Relaxed structures: Ta11Nb

The amount of Pb in Ta11Nb was varied, by putting it in place of one Ta atom (site 2 of 5) in cells of 36, 24 and 12 atoms. In each cell the atoms and the lattice relaxed.

Ta11Nb (Cmmm), relaxed in r2SCAN+SOC:
{"group": "Cmmm", "cell": {"a": 4.669, "b": 14.01, "c": 6.62}, "sites": [["Nb", "2d", 0, 0, 0.5], ["Ta", "2a", 0, 0, 0], ["Ta", "4i", 0, 0.3334, 0], ["Ta", "4j", 0, 0.3309, 0.5], ["Ta", "4l", 0, 0.5, 0.252], ["Ta", "8n", 0, 0.1656, 0.2498]]}

Ta11Nb (Cmmm), relaxed in HSE06:
{"group": "Cmmm", "cell": {"a": 4.681, "b": 14.038, "c": 6.605}, "sites": [["Nb", "2d", 0, 0, 0.5], ["Ta", "2a", 0, 0, 0], ["Ta", "4i", 0, 0.3331, 0], ["Ta", "4j", 0, 0.3302, 0.5], ["Ta", "4l", 0, 0.5, 0.2529], ["Ta", "8n", 0, 0.1648, 0.2499]]}

Pb substituting for Ta (site 2 of 5) in Ta11Nb (Cmmm), 3.03% Pb, relaxed in r2SCAN:
36
Lattice="-4.6813 0 -6.628 -7.0317 7.0256 0.0069 7.0317 7.0256 -0.0069" pbc="T T T"
Ta 0.001 4.684 -6.614
Ta -7.031 7.031 -6.624
Ta 0.002 9.364 -6.631
Ta -4.69 2.334 -4.982
Ta -2.346 4.69 -4.986
Ta -4.695 7.028 -4.975
Ta 0.01 7.038 -4.979
Ta -7.024 9.345 -4.983
Ta -6.923 4.697 -4.896
Ta -9.363 7.127 -4.892
Ta -2.333 9.247 -4.906
Ta -4.776 11.729 -4.896
Ta -2.339 2.387 -3.3
Ta -4.665 4.659 -3.315
Ta 0.003 4.661 -3.316
Nb -7.028 7.029 -3.309
Nb -2.34 7.006 -3.305
Nb 2.346 7.006 -3.327
Ta -4.686 9.413 -3.325
Ta 0.003 9.386 -3.316
Ta -2.36 11.685 -3.311
Ta -2.249 4.703 -1.729
Ta -0.003 7.038 -1.653
Ta 4.701 7.028 -1.658
Ta -4.694 7.127 -1.727
Ta 2.339 9.247 -1.726
Ta -0.102 11.723 -1.729
Ta -0.001 2.32 -1.643
Ta 2.353 4.69 -1.646
Ta -2.335 9.359 -1.643
Ta 0.005 4.684 -0.018
Ta -7.026 7.031 0.005
Ta 2.344 7.02 -0.002
Ta -4.688 9.366 0.005
Ta 0.004 9.364 -0.002
Pb 2.344 11.703 -0.002

Pb substituting for Ta (site 2 of 5) in Ta11Nb (Cmmm), 3.03% Pb, relaxed in PBEsol:
36
Lattice="-4.6508 0 -6.5816 -6.9802 6.9729 0.0029 6.9802 6.9729 -0.0029" pbc="T T T"
Ta -0.005 4.648 -6.571
Ta -6.985 6.977 -6.578
Ta -0.003 9.296 -6.581
Ta -4.656 2.316 -4.946
Ta -6.884 4.661 -4.865
Ta -2.332 4.655 -4.95
Ta -4.66 6.974 -4.939
Ta 0.006 6.982 -4.943
Ta -9.3 7.066 -4.864
Ta -2.32 9.186 -4.874
Ta -6.976 9.28 -4.948
Ta -4.741 11.639 -4.867
Ta -2.323 2.364 -3.279
Ta -4.634 4.628 -3.29
Ta 0.001 4.631 -3.292
Nb -6.979 6.977 -3.289
Nb -2.324 6.954 -3.283
Nb 2.327 6.954 -3.301
Ta -4.654 9.337 -3.302
Ta 0.001 9.312 -3.292
Ta -2.343 11.601 -3.291
Ta -2.237 4.666 -1.714
Ta -4.657 7.066 -1.714
Ta 2.322 9.186 -1.71
Ta -0.094 11.634 -1.716
Ta -0.002 2.307 -1.633
Ta 2.334 4.655 -1.634
Ta -0.004 6.982 -1.64
Ta 4.663 6.974 -1.645
Ta -2.321 9.289 -1.635
Ta 2.327 2.325 -0.001
Ta 0.008 4.648 -0.012
Ta -6.973 6.977 0
Ta 2.327 6.968 -0.001
Ta 0.005 9.296 -0.002
Pb 2.327 11.615 -0.001

Pb substituting for Ta (site 2 of 5) in Ta11Nb (Cmmm), 3.03% Pb, relaxed in HSE06:
36
Lattice="-4.6876 0 -6.6349 -7.037 7.0334 0.0039 7.037 7.0334 -0.0039" pbc="T T T"
Ta 0.008 4.688 -6.61
Ta -4.7 2.333 -4.988
Ta -2.353 4.698 -4.99
Ta -4.707 7.035 -4.979
Ta 0.007 7.047 -4.979
Ta -7.032 9.344 -4.989
Ta -6.92 4.71 -4.894
Ta -9.371 7.145 -4.889
Ta -2.337 9.24 -4.906
Ta -4.786 11.753 -4.891
Ta -2.343 2.398 -3.3
Ta -4.667 4.659 -3.326
Ta 0.002 4.658 -3.319
Nb -7.035 7.036 -3.315
Nb -2.342 7.014 -3.308
Nb 2.346 7.014 -3.33
Ta -4.69 9.432 -3.333
Ta 0.002 9.398 -3.319
Ta -2.367 11.693 -3.308
Ta -2.247 4.72 -1.743
Ta -0.004 7.047 -1.659
Ta 4.71 7.035 -1.659
Ta -4.699 7.145 -1.741
Ta 2.34 9.24 -1.732
Ta -0.113 11.743 -1.74
Ta -0.002 2.311 -1.644
Ta 2.357 4.698 -1.647
Ta -2.333 9.367 -1.645
Ta 0.001 0.009 0
Ta -0.005 4.688 -0.028
Ta -2.347 7.042 0.001
Ta 2.346 7.028 -0.001
Ta -4.691 9.369 0.003
Ta -0.002 9.372 -0.001
Ta 4.693 9.372 -0.002
Pb 2.346 11.716 -0.001

Pb substituting for Ta (site 2 of 5) in Ta11Nb (Cmmm), 4.55% Pb, relaxed in r2SCAN:
24
Lattice="2.3453 7.0479 0 -4.6924 0.0006 6.6377 4.6924 -0.0006 6.6377" pbc="T T T"
Ta -0.002 2.346 1.643
Ta 2.245 4.729 1.733
Ta 2.344 2.387 3.338
Nb 2.347 7.032 3.306
Ta -0.001 4.675 3.357
Ta -2.344 0.111 4.923
Ta -0.005 2.223 4.932
Ta 2.447 4.697 4.912
Ta 4.696 7.044 4.987
Ta 4.674 0.013 6.638
Ta -2.355 2.347 6.638
Ta 2.365 2.336 6.638
Pb -0.002 4.694 6.638
Ta 4.693 4.698 6.638
Ta 2.354 7.047 6.638
Ta -0.005 2.223 8.343
Ta 4.696 7.044 8.288
Ta -2.344 0.111 8.352
Ta 2.447 4.697 8.363
Ta 2.344 2.387 9.937
Ta -0.001 4.675 9.918
Nb 2.347 7.032 9.969
Ta 2.245 4.729 11.542
Ta -0.002 2.346 11.632

Pb substituting for Ta (site 2 of 5) in Ta11Nb (Cmmm), 4.55% Pb, relaxed in PBEsol:
24
Lattice="2.3268 6.9927 0.0001 -4.6573 0.0013 6.5925 4.6574 -0.0012 6.5925" pbc="T T T"
Ta 0.001 2.33 1.635
Ta 2.233 4.691 1.72
Ta 2.325 2.363 3.315
Ta -0.002 4.642 3.334
Nb 2.329 6.979 3.282
Ta -2.325 0.104 4.891
Ta -0.007 2.212 4.899
Ta 2.422 4.661 4.879
Ta 4.657 6.987 4.951
Ta 4.642 0.016 6.592
Ta -2.336 2.331 6.592
Ta 2.345 2.316 6.592
Pb -0.003 4.656 6.593
Ta 4.657 4.66 6.593
Ta 2.334 6.99 6.593
Ta 4.657 6.987 8.235
Ta -2.325 0.104 8.294
Ta -0.007 2.212 8.286
Ta 2.422 4.661 8.306
Ta 2.325 2.363 9.87
Ta -0.002 4.642 9.851
Nb 2.329 6.979 9.903
Ta 0.001 2.331 11.55
Ta 2.233 4.691 11.465

Pb substituting for Ta (site 2 of 5) in Ta11Nb (Cmmm), 4.55% Pb, relaxed in HSE06:
24
Lattice="2.3455 7.0543 0 -4.6953 0.0014 6.6422 4.6953 -0.0014 6.6422" pbc="T T T"
Ta -0.006 2.345 1.641
Ta 2.241 4.741 1.742
Ta 2.344 2.396 3.339
Nb 2.347 7.037 3.311
Ta -0.001 4.674 3.354
Ta -2.342 0.123 4.919
Ta -0.008 2.209 4.932
Ta 2.456 4.706 4.908
Ta 4.698 7.048 4.99
Ta 0.009 0 6.642
Ta 4.666 0.014 6.642
Ta -2.358 2.345 6.642
Ta 2.375 2.336 6.642
Pb -0.003 4.698 6.642
Ta 4.695 4.701 6.642
Ta 4.698 7.048 8.294
Ta -2.342 0.123 8.366
Ta -0.008 2.209 8.352
Ta 2.456 4.706 8.376
Ta 2.344 2.396 9.945
Ta -0.001 4.674 9.93
Nb 2.347 7.037 9.973
Ta 2.241 4.741 11.542
Ta -0.006 2.345 11.643

Pb substituting for Ta (site 2 of 5) in Ta11Nb (Cmmm), 9.09% Pb, relaxed in r2SCAN:
12
Lattice="4.7348 0 0 0 0 6.6684 2.3674 -7.0326 0" pbc="T T T"
Ta 4.735 -4.68 0
Pb 2.367 -2.351 0
Ta 4.735 -0.014 0
Ta 4.735 -6.94 1.695
Ta 2.367 -4.794 1.693
Ta 4.735 -2.326 1.82
Ta 4.735 -4.656 3.334
Ta 2.367 -2.361 3.334
Nb 4.735 -0.013 3.334
Ta 4.735 -2.326 4.849
Ta 4.735 -6.94 4.973
Ta 2.367 -4.794 4.975

Pb substituting for Ta (site 2 of 5) in Ta11Nb (Cmmm), 9.09% Pb, relaxed in PBEsol:
12
Lattice="4.6855 0 0 0 0 6.6441 2.3427 -6.979 0" pbc="T T T"
Ta 4.685 -4.642 0
Pb 2.343 -2.334 0
Ta 4.685 -0.015 0
Ta 4.685 -6.893 1.688
Ta 2.343 -4.752 1.686
Ta 4.685 -2.309 1.812
Ta 4.685 -4.624 3.322
Ta 2.343 -2.34 3.322
Nb 4.685 -0.013 3.322
Ta 4.685 -2.309 4.832
Ta 4.685 -6.893 4.956
Ta 2.343 -4.752 4.958

Pb substituting for Ta (site 2 of 5) in Ta11Nb (Cmmm), 9.09% Pb, relaxed in r2SCAN+SOC:
12
Lattice="4.7346 0 0 0 0 6.6627 2.3673 -7.03 0" pbc="T T T"
Ta 4.735 -4.679 0
Pb 2.367 -2.351 0
Ta 4.735 -0.013 0
Ta 4.735 -6.941 1.695
Ta 2.367 -4.79 1.692
Ta 4.735 -2.324 1.813
Ta 4.735 -4.652 3.331
Ta 2.367 -2.362 3.331
Nb 4.735 -0.014 3.331
Ta 4.735 -2.324 4.85
Ta 4.735 -6.941 4.968
Ta 2.367 -4.79 4.971

Pb substituting for Ta (site 2 of 5) in Ta11Nb (Cmmm), 9.09% Pb, relaxed in HSE06:
12
Lattice="4.7443 0 0 0 0 6.646 2.3721 -7.0545 0" pbc="T T T"
Ta 4.744 -4.695 0
Pb 2.372 -2.361 0
Ta 4.744 -0.016 0
Ta 4.744 -6.958 1.692
Ta 2.372 -4.82 1.687
Ta 4.744 -2.325 1.833
Ta 4.744 -4.674 3.323
Ta 2.372 -2.369 3.323
Nb 4.744 -0.006 3.323
Ta 4.744 -2.325 4.813
Ta 4.744 -6.958 4.954
Ta 2.372 -4.82 4.959
